Orthorhombic BaCaCu4Si4N2 from first principles

This crystal was derived from CaCo2Si2N (I4/mmm; itself a constructed crystal) by replacing Co by Cu, then replacing 50% of the Ca by Ba in an ordered pattern.

Structure relaxed by r2SCAN in our DFT code. Relaxed separately: the hybrid HSE06 (our DFT code) and PBEsol (our DFT code).

Computing times, on virtual CPUs of a shared AMD EPYC server
Method | k-points | One run
r2SCAN (our DFT code) | 6×6×6 | 79 s on 1 CPU
PBEsol (our DFT code) | 6×6×6 | 55 s on 1 CPU
OFR2 (VASP) | 6×6×6 | not given
LAK (VASP) | 6×6×6 | not given
HSE06 (our DFT code) | 6×6×6 | 45 s on 8 CPUs
HSE12 (our DFT code) | 6×6×6 | 2.1 min on 8 CPUs
One run is the wall time to compute the 12-atom cell from scratch, at fixed geometry with those k-points, plus any analysis of its bands, orbitals and charges, which differs between methods.

HSE06 tends to make a metal's bands too wide and its moments too large, so a GGA is often nearer to measurement. The density of states is a broadened average over interpolated bands, and can be 20% or more from the value at the Fermi level itself.

Property | r2SCAN | HSE06 | PBEsol
Formation energy (eV/atom) | −0.513 | −0.408 | −0.517
Volume per atom (Å³) | 15.70 | 15.88 | 15.42
Bulk modulus (GPa) | n/a | 98 | 110
Density of states within 0.4 eV of E_F (states/eV per atom) | 0.29 | 0.24 | 0.30

It has no band gap in r2SCAN. It has none in HSE06 or HSE12 either.

At 0 K, r2SCAN finds it unstable, with imaginary vibration at the zone centre (down to 53i cm⁻¹).

The crystal is orthorhombic (Cmmm). Its primitive cell in JSON:
{"lattice_angstrom": [[-3.9656, 3.9656, 0.0], [-3.967, -3.967, 0.0], [-1.9835, -1.9835, 5.9891]], "species": ["N", "N", "Si", "Si", "Si", "Si", "Ba", "Ca", "Cu", "Cu", "Cu", "Cu"], "fractional": [[0.0, 0.5, 0.0], [0.5, 0.0, 0.0], [0.0, 0.6438, 0.7123], [0.5, 0.1435, 0.7129], [0.5, 0.8565, 0.2871], [0.0, 0.3562, 0.2877], [0.0, 0.0, 0.0], [0.5, 0.5, 0.0], [0.7484, 0.0, 0.5], [0.2516, 0.5, 0.5], [0.7484, 0.5, 0.5], [0.2516, 0.0, 0.5]]}